Computed properties of NaLi2Rh3S6 (R-3)

NaLi2Rh3S6 was derived from LiRhS2 (P-3m1; itself a constructed crystal) by replacing 33.3% of the Li by Na in an ordered pattern.

HSE06: hybrid DFT (our DFT code), gave the structure
r2SCAN: meta-GGA DFT (our DFT code), relaxed for itself
RPA@r2SCAN: random-phase approximation (VASP), at the HSE06 geometry

Computing times, on virtual CPUs of a shared AMD EPYC server
Method | k-points | One run
HSE06 (our DFT code) | 5×5×5 | 73 s on 4 CPUs
r2SCAN (our DFT code) | 5×5×5 | 39 s on 1 CPU
r2SCAN+rVV10 (VASP) | 5×5×5 | not given
HSE12s (our DFT code) | 3×3×3 | 67 s on 1 CPU
RPA@r2SCAN (VASP) | n/a | not given
One run is the wall time to compute the 12-atom cell from scratch, at fixed geometry with those k-points, plus any analysis of its bands, orbitals and charges, which differs between methods. Semilocal runs correct the energies, forces and stresses of HSE12s (our DFT code) for a coarse k-mesh, and a single run's time leaves them out. The RPA's time for a cell covers about twenty starts of its program, on the primitive cell and several k-meshes, which count as one run.

The formation energy's elemental references include the S8 molecule. The RPA's numerical error is about 5 meV per atom in a crystal with a clear gap and 15 in one without, or at times three times that, so it doesn't resolve smaller differences.

Property | HSE06 | r2SCAN | RPA@r2SCAN
Band gap (eV) | 2.11 | 1.21 | n/a
Formation energy (eV/atom) | −1.003 | −0.967 | −0.969
Volume per atom (Å³) | 16.41 | 16.54 | n/a
Bulk modulus (GPa) | 77 | 75 | n/a
Harmonic-mean hole mass (m_e) | n/a | 1.33 | n/a

The hybrid HSE12s in our DFT code disagrees on the harmonic-mean hole mass, giving 1.68 m_e.

At 0 K, PBEsol in our DFT code finds no imaginary vibration at the zone centre. Its HSE06 energy of mixing from LiRhS2 and NaRhS2 in the P-3m1 structure is +15 meV/atom. In RPA@r2SCAN (VASP), at the HSE06 geometry, this crystal's energy of mixing from LiRhS2 and NaRhS2 in the P-3m1 structure is 16.0 meV/atom.

The crystal is trigonal (R-3). Its primitive cell in POSCAR format:
NaLi2Rh3S6
1.0
-5.3336 3.0794 0
-5.3336 -3.0794 0
3.5557 0 5.9934
Na Li S Rh
1 2 6 3
Direct
0 0 0
0.3332 0.3332 0.9997
0.6668 0.6668 0.0003
0.4402 0.7611 0.2984
0.7611 0.0971 0.2984
0.0971 0.4402 0.2984
0.2389 0.9029 0.7016
0.5598 0.2389 0.7016
0.9029 0.5598 0.7016
0.1656 0.1656 0.4967
0.5 0.5 0.5
0.8344 0.8344 0.5033